Relaxed structures: Fm-3m Cu(111) on C2/c Cu6Sn5(110)

12 cells of Cu(111) on 1 of Cu6Sn5(110), with [3-2-1] along [1-10]; the film is strained by +1.6% and −4.9% in the plane and +1.3% along its normal. The learned potential PET-MAD placed the film on the substrate, for up to three pairs of terminations. DFT then relaxed up to 6 Å on each side of the interface, with the rest of the substrate held and the rest of the film rigid, and the same atoms of each slab alone.

The interface (96 Cu and 20 Sn atoms), relaxed in r2SCAN+rVV10:
116
Lattice="6.56 0 0 1.2248 9.7472 0 0 0 38.4" pbc="T T F"
Cu 5.093 1.294 7.698
Sn 1.665 4.535 7.754
Sn 4.802 3.888 8.131
Sn 2.77 0.675 8.613
Cu 0.582 2.291 8.682
Cu 1.344 6.986 8.652
Sn 7.609 9.449 9.356
Sn 5.493 6.593 9.463
Cu 2.692 3.119 9.841
Cu 3.313 8.097 9.78
Cu 4.94 1.876 10.065
Sn 2.264 5.643 10.608
Cu 4.638 4.334 10.918
Cu 5.228 9.258 10.865
Sn 0.433 3.04 11.274
Cu 4.306 6.889 11.859
Cu 5.917 0.614 12.041
Cu 6.516 5.586 11.992
Sn 3.485 1.982 12.141
Sn 2.861 9.072 12.281
Cu 2.029 6.54 13.141
Sn 6.373 8.043 13.111
Cu 1.22 1.691 13.437
Sn 4.275 4.884 13.575
Sn 0.966 4.343 14.198
Cu 3.948 7.562 14.38
Sn 5.405 1.258 14.603
Cu 3.192 2.747 14.696
Sn 2.392 0.217 15.473
Cu 5.906 8.621 15.669
Cu 5.302 3.667 15.772
Sn 1.619 7.172 15.764
Cu 1.018 2.4 15.965
Sn 4.914 6.171 16.427
Cu 6.552 0.222 16.72
Cu 0.732 4.798 16.857
Sn 3.135 3.486 17.428
Cu 2.62 5.926 18.061
Sn 5.539 9.717 18.133
Cu 1.905 1.285 18.183
Sn 6.107 2.684 18.172
Cu 6.878 6.732 18.317
Sn 2.384 8.506 18.483
Cu 4.611 7.214 18.675
Cu 1.144 4.563 19.75
Cu 3.144 2.878 20.15
Cu 3.47 5.323 20.342
Cu 2.829 0.448 20.378
Cu 5.133 1.254 20.417
Cu 0.873 2.159 20.45
Cu 6.098 8.482 20.395
Cu 5.443 3.708 20.476
Cu 5.768 6.083 20.492
Cu 1.506 6.898 20.48
Cu 3.739 7.79 20.734
Cu 1.755 9.481 20.695
Cu 2.456 4.112 22.275
Cu 4.197 0.041 22.444
Cu 4.438 2.513 22.443
Cu 2.19 1.688 22.455
Cu 6.752 3.335 22.522
Cu 4.765 4.943 22.504
Cu 7.105 5.714 22.482
Cu 6.433 0.944 22.602
Cu 2.821 6.535 22.586
Cu 5.155 7.357 22.597
Cu 7.421 8.169 22.559
Cu 3.139 9.036 22.661
Cu 3.579 1.324 24.546
Cu 1.594 2.955 24.546
Cu 3.862 3.767 24.542
Cu 1.285 0.54 24.632
Cu 5.839 2.174 24.612
Cu 6.166 4.59 24.587
Cu 1.913 5.364 24.567
Cu 4.208 6.197 24.617
Cu 6.514 7.002 24.611
Cu 2.228 7.826 24.634
Cu 4.528 8.639 24.626
Cu 6.788 9.458 24.592
Cu 2.677 0.171 26.67
Cu 4.966 0.983 26.67
Cu 0.695 1.795 26.67
Cu 2.983 2.608 26.67
Cu 5.272 3.42 26.67
Cu 1.001 4.232 26.67
Cu 3.29 5.044 26.67
Cu 5.578 5.857 26.67
Cu 1.307 6.669 26.67
Cu 3.596 7.481 26.67
Cu 5.885 8.293 26.67
Cu 1.613 9.106 26.67
Cu 6.346 0.635 28.722
Cu 2.074 1.447 28.722
Cu 4.363 2.259 28.722
Cu 6.652 3.072 28.722
Cu 2.381 3.884 28.722
Cu 4.67 4.696 28.722
Cu 6.958 5.508 28.722
Cu 2.687 6.321 28.722
Cu 4.976 7.133 28.722
Cu 7.264 7.945 28.722
Cu 2.993 8.757 28.722
Cu 5.282 9.57 28.722
Cu 1.164 0.288 30.772
Cu 3.453 1.1 30.772
Cu 5.741 1.912 30.772
Cu 1.47 2.725 30.772
Cu 3.759 3.537 30.772
Cu 6.048 4.349 30.772
Cu 1.776 5.162 30.772
Cu 4.065 5.974 30.772
Cu 6.354 6.786 30.772
Cu 2.082 7.598 30.772
Cu 4.371 8.411 30.772
Cu 6.66 9.223 30.772

The slab of C2/c Cu6Sn5(110) alone (24 Cu and 20 Sn atoms), relaxed in r2SCAN+rVV10:
44
Lattice="6.56 0 0 1.2248 9.7472 0 0 0 25.6" pbc="T T F"
Cu 5.093 1.294 7.146
Sn 1.665 4.535 7.202
Sn 4.802 3.888 7.579
Sn 2.77 0.675 8.061
Cu 0.582 2.291 8.13
Cu 1.344 6.986 8.099
Sn 7.609 9.449 8.804
Sn 5.493 6.593 8.911
Cu 3.313 8.097 9.228
Cu 2.692 3.119 9.289
Cu 4.94 1.876 9.513
Sn 2.264 5.643 10.056
Cu 5.228 9.258 10.312
Cu 4.638 4.334 10.366
Sn 0.433 3.04 10.722
Cu 4.306 6.889 11.307
Cu 6.516 5.586 11.44
Cu 5.917 0.614 11.489
Sn 3.485 1.982 11.588
Sn 2.861 9.072 11.729
Cu 2.029 6.54 12.588
Sn 6.373 8.043 12.559
Cu 1.22 1.691 12.885
Sn 4.275 4.884 13.023
Sn 0.968 4.365 13.678
Cu 3.993 7.53 13.809
Sn 5.385 1.26 14.125
Cu 3.159 2.765 14.153
Sn 2.389 0.193 14.925
Sn 1.695 7.301 15.131
Cu 5.879 8.609 15.096
Cu 5.261 3.703 15.251
Cu 0.928 2.39 15.378
Sn 4.831 6.194 16
Cu 6.542 0.068 16.227
Cu 0.648 4.958 16.304
Sn 2.983 3.553 16.82
Cu 6.808 7.416 17.284
Cu 1.883 1.149 17.384
Cu 2.522 6.159 17.377
Sn 4.254 0.025 17.633
Sn 6.078 2.585 17.662
Cu 4.524 7.434 18.209
Sn 2.258 8.603 18.454

The strained slab of Fm-3m Cu(111) alone (72 Cu atoms), relaxed in r2SCAN+rVV10:
72
Lattice="6.56 0 0 1.2248 9.7472 0 0 0 24" pbc="T T F"
Cu 2.595 0.258 6.838
Cu 4.884 1.07 6.838
Cu 0.613 1.882 6.838
Cu 2.901 2.695 6.838
Cu 5.19 3.507 6.838
Cu 0.919 4.319 6.838
Cu 3.208 5.132 6.838
Cu 5.497 5.944 6.838
Cu 1.225 6.756 6.838
Cu 3.514 7.568 6.838
Cu 5.803 8.381 6.838
Cu 1.531 9.193 6.838
Cu 6.263 0.725 8.89
Cu 1.991 1.537 8.89
Cu 4.28 2.349 8.89
Cu 6.569 3.161 8.89
Cu 2.297 3.974 8.89
Cu 4.586 4.786 8.89
Cu 6.875 5.598 8.89
Cu 2.604 6.41 8.89
Cu 4.892 7.223 8.89
Cu 7.181 8.035 8.89
Cu 2.91 8.847 8.89
Cu 5.199 9.66 8.89
Cu 1.091 0.374 10.954
Cu 3.38 1.187 10.954
Cu 5.669 1.999 10.954
Cu 1.397 2.811 10.954
Cu 3.686 3.623 10.954
Cu 5.975 4.436 10.954
Cu 1.704 5.248 10.954
Cu 3.992 6.06 10.954
Cu 6.281 6.873 10.954
Cu 2.01 7.685 10.954
Cu 4.298 8.497 10.954
Cu 6.587 9.309 10.954
Cu 2.47 0.025 13.025
Cu 4.759 0.838 13.025
Cu 0.487 1.65 13.025
Cu 2.776 2.462 13.025
Cu 5.065 3.274 13.025
Cu 0.794 4.087 13.025
Cu 3.082 4.899 13.025
Cu 5.371 5.711 13.025
Cu 1.1 6.524 13.025
Cu 3.389 7.336 13.025
Cu 5.677 8.148 13.025
Cu 1.406 8.96 13.025
Cu 6.139 0.489 15.077
Cu 1.867 1.302 15.077
Cu 4.156 2.114 15.077
Cu 6.445 2.926 15.077
Cu 2.174 3.738 15.077
Cu 4.462 4.551 15.077
Cu 6.751 5.363 15.077
Cu 2.48 6.175 15.077
Cu 4.768 6.988 15.077
Cu 7.057 7.8 15.077
Cu 2.786 8.612 15.077
Cu 5.075 9.424 15.077
Cu 0.957 0.142 17.127
Cu 3.245 0.955 17.127
Cu 5.534 1.767 17.127
Cu 1.263 2.579 17.127
Cu 3.551 3.392 17.127
Cu 5.84 4.204 17.127
Cu 1.569 5.016 17.127
Cu 3.858 5.828 17.127
Cu 6.146 6.641 17.127
Cu 1.875 7.453 17.127
Cu 4.164 8.265 17.127
Cu 6.453 9.077 17.127

The interface (96 Cu and 20 Sn atoms), relaxed in r2SCAN+rVV10:
116
Lattice="6.56 0 0 1.2248 9.7472 0 0 0 38.4" pbc="T T F"
Sn 1.655 4.542 7.58
Sn 4.824 3.844 7.977
Sn 2.754 0.705 8.473
Cu 0.529 2.311 8.544
Cu 1.304 7.016 8.488
Sn 7.621 9.491 9.197
Sn 5.469 6.553 9.294
Cu 3.311 8.087 9.587
Cu 4.901 1.822 9.734
Cu 2.676 3.14 9.664
Sn 2.252 5.656 10.419
Cu 5.261 9.215 10.648
Cu 4.618 4.327 10.747
Sn 0.389 3.032 11.097
Cu 4.296 6.902 11.685
Cu 6.506 5.581 11.823
Cu 5.881 0.634 11.87
Sn 3.497 1.972 11.914
Sn 2.846 9.098 12.04
Sn 6.373 8.043 12.921
Cu 2.029 6.54 12.95
Cu 1.22 1.691 13.247
Sn 4.275 4.884 13.385
Sn 0.998 4.315 13.952
Cu 3.942 7.54 14.221
Sn 5.412 1.244 14.47
Cu 3.19 2.72 14.471
Sn 2.394 0.215 15.317
Cu 5.319 3.709 15.527
Cu 5.896 8.624 15.459
Sn 1.645 7.216 15.632
Cu 0.962 2.345 15.774
Sn 4.966 6.23 16.363
Cu 0.774 4.872 16.467
Cu 6.541 0.125 16.601
Sn 3.089 3.626 17.001
Cu 1.882 1.228 17.977
Sn 5.534 9.342 18.046
Sn 6.422 2.974 18.113
Cu 2.425 5.889 18.083
Sn 2.309 8.459 18.469
Cu 6.571 5.669 18.586
Cu 4.084 2.067 18.68
Cu 4.533 6.996 18.741
Cu 2.666 0.352 20.295
Cu 0.68 1.932 20.436
Cu 3.285 5.224 20.41
Cu 1.305 6.802 20.437
Cu 5.214 3.548 20.471
Cu 0.973 4.392 20.474
Cu 5.891 8.369 20.492
Cu 4.968 1.079 20.64
Cu 2.899 2.801 20.586
Cu 5.548 5.98 20.71
Cu 3.559 7.686 20.771
Cu 1.59 9.292 20.751
Cu 1.995 1.522 22.542
Cu 4.279 2.365 22.623
Cu 6.579 3.165 22.556
Cu 2.297 3.996 22.598
Cu 4.585 4.777 22.612
Cu 6.915 5.589 22.645
Cu 2.621 6.407 22.636
Cu 7.206 8.013 22.623
Cu 5.195 9.643 22.559
Cu 6.26 0.76 22.7
Cu 4.925 7.227 22.718
Cu 2.931 8.876 22.745
Cu 1.089 0.384 24.738
Cu 3.381 1.176 24.661
Cu 5.659 2.01 24.717
Cu 1.398 2.801 24.662
Cu 3.682 3.615 24.699
Cu 5.983 4.425 24.683
Cu 1.718 5.234 24.711
Cu 4.005 6.043 24.714
Cu 6.303 6.856 24.726
Cu 2.021 7.677 24.721
Cu 4.316 8.493 24.744
Cu 6.587 9.301 24.691
Cu 2.476 0.016 26.782
Cu 4.765 0.828 26.782
Cu 0.494 1.64 26.782
Cu 2.782 2.453 26.782
Cu 5.071 3.265 26.782
Cu 0.8 4.077 26.782
Cu 3.088 4.889 26.782
Cu 5.377 5.702 26.782
Cu 1.106 6.514 26.782
Cu 3.395 7.326 26.782
Cu 5.683 8.139 26.782
Cu 1.412 8.951 26.782
Cu 6.145 0.48 28.834
Cu 1.873 1.292 28.834
Cu 4.162 2.104 28.834
Cu 6.451 2.917 28.834
Cu 2.18 3.729 28.834
Cu 4.468 4.541 28.834
Cu 6.757 5.354 28.834
Cu 2.486 6.166 28.834
Cu 4.774 6.978 28.834
Cu 7.063 7.79 28.834
Cu 2.792 8.603 28.834
Cu 5.081 9.415 28.834
Cu 0.963 0.133 30.884
Cu 3.251 0.945 30.884
Cu 5.54 1.758 30.884
Cu 1.269 2.57 30.884
Cu 3.558 3.382 30.884
Cu 5.846 4.194 30.884
Cu 1.575 5.007 30.884
Cu 3.864 5.819 30.884
Cu 6.152 6.631 30.884
Cu 1.881 7.444 30.884
Cu 4.17 8.256 30.884
Cu 6.459 9.068 30.884

The slab of C2/c Cu6Sn5(110) alone (24 Cu and 20 Sn atoms), relaxed in r2SCAN+rVV10:
44
Lattice="6.56 0 0 1.2248 9.7472 0 0 0 25.6" pbc="T T F"
Sn 1.655 4.542 7.176
Sn 4.824 3.844 7.573
Sn 2.754 0.705 8.069
Cu 0.529 2.311 8.14
Cu 1.304 7.016 8.083
Sn 7.621 9.491 8.793
Sn 5.469 6.553 8.89
Cu 3.311 8.087 9.183
Cu 4.901 1.822 9.329
Cu 2.676 3.14 9.26
Sn 2.252 5.656 10.015
Cu 5.261 9.215 10.244
Cu 4.618 4.327 10.342
Sn 0.389 3.032 10.693
Cu 4.296 6.902 11.281
Cu 6.506 5.581 11.419
Cu 5.881 0.634 11.466
Sn 3.497 1.972 11.51
Sn 2.846 9.098 11.636
Cu 2.029 6.54 12.546
Sn 6.373 8.043 12.517
Cu 1.22 1.691 12.843
Sn 4.275 4.884 12.981
Sn 0.962 4.35 13.645
Cu 3.987 7.53 13.772
Sn 5.443 1.247 13.941
Cu 3.143 2.758 14.141
Sn 2.231 0.133 14.863
Sn 1.63 7.318 15.075
Cu 5.812 8.676 15.129
Cu 5.22 3.678 15.253
Cu 0.901 2.398 15.355
Sn 4.766 6.177 15.972
Cu 4.186 1.514 16.162
Cu 6.439 0.152 16.263
Cu 7.136 4.965 16.257
Sn 2.842 3.635 16.913
Cu 6.747 7.377 17.225
Cu 1.96 1.102 17.329
Cu 2.447 6.184 17.338
Sn 6.227 2.665 17.756
Cu 4.433 7.399 18.164
Sn 5.628 9.651 18.172
Sn 2.192 8.63 18.394

The interface (96 Cu and 20 Sn atoms), relaxed in r2SCAN+rVV10:
116
Lattice="6.56 0 0 1.2248 9.7472 0 0 0 38.4" pbc="T T F"
Sn 0.348 0.147 7.69
Cu 5.152 6.567 7.835
Cu 4.697 1.496 7.901
Sn 4.9 8.961 8.43
Sn 2.781 6.023 8.461
Cu 6.716 2.56 8.831
Cu 7.228 7.618 8.757
Cu 2.373 1.409 8.899
Sn 6.31 5.062 9.442
Cu 2.051 3.784 9.877
Cu 2.651 8.658 9.905
Sn 4.394 2.57 10.2
Cu 1.714 6.381 10.849
Cu 3.947 5.075 10.931
Cu 3.337 0.122 11.054
Sn 0.964 1.404 11.083
Sn 6.821 8.568 11.249
Cu 6.046 6 12.03
Sn 3.819 7.501 12.067
Cu 5.206 1.222 12.38
Sn 1.706 4.382 12.536
Sn 4.933 3.86 13.172
Cu 1.428 7.053 13.309
Cu 0.607 2.197 13.565
Sn 2.843 0.702 13.691
Sn 7.559 9.418 14.5
Sn 5.67 6.782 14.557
Cu 2.709 3.24 14.688
Cu 3.315 8.124 14.658
Cu 4.831 1.822 15.009
Sn 2.268 5.765 15.513
Cu 4.676 4.294 15.783
Cu 5.171 9.281 15.971
Sn 0.493 2.866 16.067
Cu 6.502 5.73 16.77
Cu 4.263 7.042 16.765
Cu 6.012 0.575 17.013
Sn 3.85 1.968 17.646
Sn 2.889 9.007 17.771
Sn 6.408 8.073 18.117
Cu 2.116 6.49 18.229
Cu 1.286 1.706 18.343
Sn 4.355 4.925 18.297
Sn 0.867 4.216 18.571
Cu 5.289 2.019 20.164
Cu 2.985 1.235 20.303
Cu 3.907 8.547 20.343
Cu 0.711 0.399 20.377
Cu 3.252 3.679 20.401
Cu 1.606 7.749 20.393
Cu 6.178 9.361 20.414
Cu 3.563 6.146 20.478
Cu 5.872 6.92 20.482
Cu 0.986 2.792 20.637
Cu 5.574 4.459 20.562
Cu 1.313 5.366 20.696
Cu 5.909 0.812 22.408
Cu 3.93 2.406 22.391
Cu 4.171 4.857 22.545
Cu 4.508 7.301 22.515
Cu 6.816 8.112 22.512
Cu 2.547 8.902 22.469
Cu 4.836 9.727 22.468
Cu 1.663 1.555 22.556
Cu 6.179 3.222 22.591
Cu 1.93 4.005 22.6
Cu 6.458 5.673 22.612
Cu 2.22 6.499 22.59
Cu 4.518 1.152 24.541
Cu 2.232 0.315 24.598
Cu 6.804 1.945 24.6
Cu 2.539 2.745 24.605
Cu 4.795 3.583 24.596
Cu 7.09 4.389 24.636
Cu 2.811 5.205 24.624
Cu 5.089 6.027 24.622
Cu 7.389 6.844 24.623
Cu 3.127 7.651 24.605
Cu 5.423 8.461 24.584
Cu 7.715 9.28 24.563
Cu 0.826 0.678 26.676
Cu 3.115 1.49 26.676
Cu 5.403 2.302 26.676
Cu 1.132 3.114 26.676
Cu 3.421 3.927 26.676
Cu 5.71 4.739 26.676
Cu 1.438 5.551 26.676
Cu 3.727 6.364 26.676
Cu 6.016 7.176 26.676
Cu 1.744 7.988 26.676
Cu 4.033 8.8 26.676
Cu 6.322 9.613 26.676
Cu 3.717 0.214 28.729
Cu 6.006 1.026 28.729
Cu 1.735 1.838 28.729
Cu 4.024 2.65 28.729
Cu 6.312 3.463 28.729
Cu 2.041 4.275 28.729
Cu 4.33 5.087 28.729
Cu 6.618 5.9 28.729
Cu 2.347 6.712 28.729
Cu 4.636 7.524 28.729
Cu 6.925 8.336 28.729
Cu 2.653 9.149 28.729
Cu 2.339 0.56 30.779
Cu 4.628 1.373 30.779
Cu 0.357 2.185 30.779
Cu 2.646 2.997 30.779
Cu 4.934 3.809 30.779
Cu 0.663 4.622 30.779
Cu 2.952 5.434 30.779
Cu 5.24 6.246 30.779
Cu 0.969 7.059 30.779
Cu 3.258 7.871 30.779
Cu 5.547 8.683 30.779
Cu 1.275 9.495 30.779

The slab of C2/c Cu6Sn5(110) alone (24 Cu and 20 Sn atoms), relaxed in r2SCAN+rVV10:
44
Lattice="6.56 0 0 1.2248 9.7472 0 0 0 25.6" pbc="T T F"
Sn 0.348 0.147 7.153
Cu 5.152 6.567 7.298
Cu 4.697 1.496 7.364
Sn 2.781 6.023 7.924
Sn 4.9 8.961 7.893
Cu 7.228 7.618 8.22
Cu 6.716 2.56 8.294
Cu 2.373 1.409 8.362
Sn 6.31 5.062 8.906
Cu 2.051 3.784 9.341
Cu 2.651 8.658 9.368
Sn 4.394 2.57 9.663
Cu 1.714 6.381 10.312
Cu 3.947 5.075 10.394
Cu 3.337 0.122 10.517
Sn 0.964 1.404 10.546
Sn 6.821 8.568 10.712
Cu 6.046 6 11.493
Sn 3.819 7.501 11.53
Cu 5.206 1.222 11.843
Sn 1.706 4.382 11.999
Sn 4.933 3.86 12.635
Cu 1.428 7.053 12.773
Sn 2.826 0.717 13.118
Cu 0.595 2.204 13.097
Sn 7.597 9.382 13.998
Sn 5.716 6.728 14.099
Cu 3.35 8.106 14.127
Cu 2.709 3.192 14.194
Cu 4.893 1.832 14.349
Sn 2.254 5.741 14.938
Cu 4.599 4.42 15.284
Cu 5.195 9.268 15.355
Sn 0.405 3.094 15.599
Cu 4.309 6.932 16.291
Cu 5.906 0.671 16.425
Cu 6.529 5.592 16.385
Sn 3.736 2.189 16.739
Sn 2.819 8.989 16.776
Cu 1.346 1.699 17.499
Cu 2.116 6.391 17.481
Sn 6.484 8.025 17.48
Sn 4.348 4.883 18.013
Sn 0.899 4.148 18.452
